Relaxed point defects in TiV3C (Pnma)

Each is one defect in a periodic cell, named by the atoms that it adds and removes. Nearby atoms may have rearranged, and its site needn't be the most stable one. Unless it was free, the lattice is the bulk crystal's, which may come from another functional.

One interstitial Cl atom (C8ClTi8V24), relaxed in r2SCAN with the lattice free:
41
Lattice="0 -6.0938 0 -7.8239 -6.0938 0.0637 0.0858 9.1407 -10.3979" pbc="T T T"
Ti -6.35 0.778 -10.1
Ti -6.35 3.811 -10.1
V -3.462 0.793 -9.586
V -3.462 3.796 -9.586
C -4.939 -0.752 -9.083
C -4.927 2.294 -9.013
V -0.994 0.812 -8.175
V -0.994 3.777 -8.175
V -6.887 -3.799 -7.902
V -6.89 -0.752 -7.942
V -2.76 -0.752 -7.932
V -2.952 2.294 -7.688
V -4.99 -2.275 -7.469
V -4.99 0.77 -7.469
C -0.892 -0.752 -6.634
C -0.951 2.295 -6.574
Cl -3.914 -0.752 -6.07
V -7.342 -5.328 -5.948
V -7.342 -2.271 -5.948
Ti -2.35 -2.347 -5.483
Ti -2.35 0.842 -5.483
Ti -5.339 -3.799 -4.826
Ti -5.556 -0.752 -4.644
V -0.44 -0.752 -4.36
V -0.381 2.295 -4.374
C -6.807 -5.306 -3.699
C -6.807 -2.293 -3.699
V -2.767 -3.799 -2.946
V -2.772 -0.752 -2.928
V -4.772 -5.313 -2.69
V -4.772 -2.286 -2.69
V -0.86 -2.28 -2.42
V -0.86 0.775 -2.42
V -6.71 -3.799 -2.158
V -6.738 -6.846 -2.135
C -2.853 -5.324 -1.361
C -2.853 -2.274 -1.361
V -4.327 -6.846 -0.814
V -4.329 -3.799 -0.831
Ti -1.437 -6.846 -0.272
Ti -1.44 -3.799 -0.257
